Relaxed structures: Cs3RbRhO4

Shear strain was applied to Cs3RbRhO4 between [010] and [100]. The strain is the decrease of the right angle between them, in hundredths of a radian. Indices refer to the conventional cell of the ordered crystal (Cm). Only the atoms relaxed in the strained cells.

Cs3RbRhO4 (Cm), spin-polarized, relaxed in r2SCAN (VASP):
{"group": "Cm", "cell": {"a": 10.315, "b": 6.689, "c": 6.575, "beta": 109.23}, "sites": [["Cs", "2a", 0.1167, 0.5, 0.8428], ["Cs", "2a", 0.1824, 0, 0.5907], ["Cs", "2a", 0.3867, 0, 0.1665], ["O", "4b", 0.1111, 0.2033, 0.1821], ["O", "4b", 0.3941, 0.2985, 0.8102], ["Rb", "2a", 0.3024, 0.5, 0.4171], ["Rh", "2a", 0.0014, 0, 0.9984]]}

Cs3RbRhO4 (Cm), +1.8% shear strain between [010] and [100], spin-polarized, relaxed in r2SCAN (VASP):
9
Lattice="-3.3897 -5.1841 0.0054 3.2965 -5.1242 0.0053 0.0197 2.1728 6.2127" pbc="T T T"
Rh -0.093 -10.291 0.021
Cs -0.03 -3.61 0.979
O -2.04 -5.829 1.203
O 1.952 -5.83 1.173
Cs -0.057 -7.539 2.552
Rb -0.019 -0.771 3.623
O -2.013 -2.24 5.095
O 1.955 -2.229 5.073
Cs -0.042 -4.512 5.186

Cs3RbRhO4 (Cm), +1.8% shear strain between [010] and [100], spin-polarized, relaxed in HSE06 (VASP):
9
Lattice="-3.3875 -5.2486 -0.0877 3.2943 -5.1879 -0.0867 0.0197 2.3115 6.3255" pbc="T T T"
Rh -0.093 -10.408 -0.158
Cs -0.034 -3.663 0.866
O -2.045 -5.888 1.094
O 1.959 -5.887 1.068
Cs -0.057 -7.557 2.506
Rb -0.018 -0.764 3.587
O -2.024 -2.165 5.125
O 1.964 -2.156 5.105
Cs -0.039 -4.449 5.236

Cs3RbRhO4 (Cm), +3.6% shear strain between [010] and [100], spin-polarized, relaxed in r2SCAN (VASP):
9
Lattice="-3.4363 -5.2141 0.0054 3.2499 -5.0943 0.0053 0.0394 2.1728 6.2127" pbc="T T T"
Rh -0.185 -10.291 0.021
Cs -0.061 -3.611 0.978
O -2.084 -5.823 1.22
O 1.909 -5.827 1.161
Cs -0.115 -7.54 2.552
Rb -0.038 -0.769 3.623
O -2.043 -2.249 5.105
O 1.926 -2.229 5.059
Cs -0.083 -4.511 5.186

Cs3RbRhO4 (Cm), +3.6% shear strain between [010] and [100], spin-polarized, relaxed in PBEsol (VASP):
9
Lattice="-3.392 -5.1655 -0.0022 3.2081 -5.0468 -0.0022 0.0389 2.1616 6.1526" pbc="T T T"
Rh -0.183 -10.195 0.005
Cs -0.062 -3.582 0.947
O 1.871 -5.788 1.14
O -2.044 -5.789 1.195
Cs -0.112 -7.462 2.526
Rb -0.038 -0.745 3.575
O -2.005 -2.209 5.044
O 1.889 -2.189 5
Cs -0.081 -4.457 5.157

Cs3RbRhO4 (Cm), +3.6% shear strain between [010] and [100], spin-polarized, relaxed in HSE06 (VASP):
9
Lattice="-3.434 -5.2789 -0.0882 3.2478 -5.1576 -0.0862 0.0394 2.3115 6.3255" pbc="T T T"
Rh -0.185 -10.408 -0.159
Cs -0.069 -3.667 0.867
O -2.089 -5.883 1.11
O 1.917 -5.884 1.057
Cs -0.115 -7.556 2.506
Rb -0.037 -0.761 3.588
O -2.054 -2.176 5.133
O 1.935 -2.153 5.094
Cs -0.077 -4.449 5.235

Cs3RbRhO4 (Cm), +5.4% shear strain between [010] and [100], spin-polarized, relaxed in r2SCAN (VASP):
9
Lattice="-3.4829 -5.2441 0.0055 3.2033 -5.0643 0.0053 0.0591 2.1728 6.2127" pbc="T T T"
Rh -0.278 -10.291 0.022
Cs -0.091 -3.615 0.977
O 1.867 -5.823 1.15
O -2.13 -5.814 1.239
Cs -0.173 -7.54 2.551
Rb -0.057 -0.767 3.623
O 1.898 -2.232 5.045
O -2.073 -2.259 5.113
Cs -0.124 -4.51 5.185

Cs3RbRhO4 (Cm), +5.4% shear strain between [010] and [100], spin-polarized, relaxed in PBEsol (VASP):
9
Lattice="-3.438 -5.1952 -0.0022 3.1621 -5.0171 -0.0022 0.0583 2.1616 6.1526" pbc="T T T"
Rh -0.274 -10.195 0.005
Cs -0.094 -3.585 0.945
O 1.83 -5.783 1.13
O -2.088 -5.779 1.214
Cs -0.169 -7.462 2.526
Rb -0.057 -0.743 3.575
O 1.861 -2.192 4.985
O -2.036 -2.22 5.051
Cs -0.121 -4.456 5.158
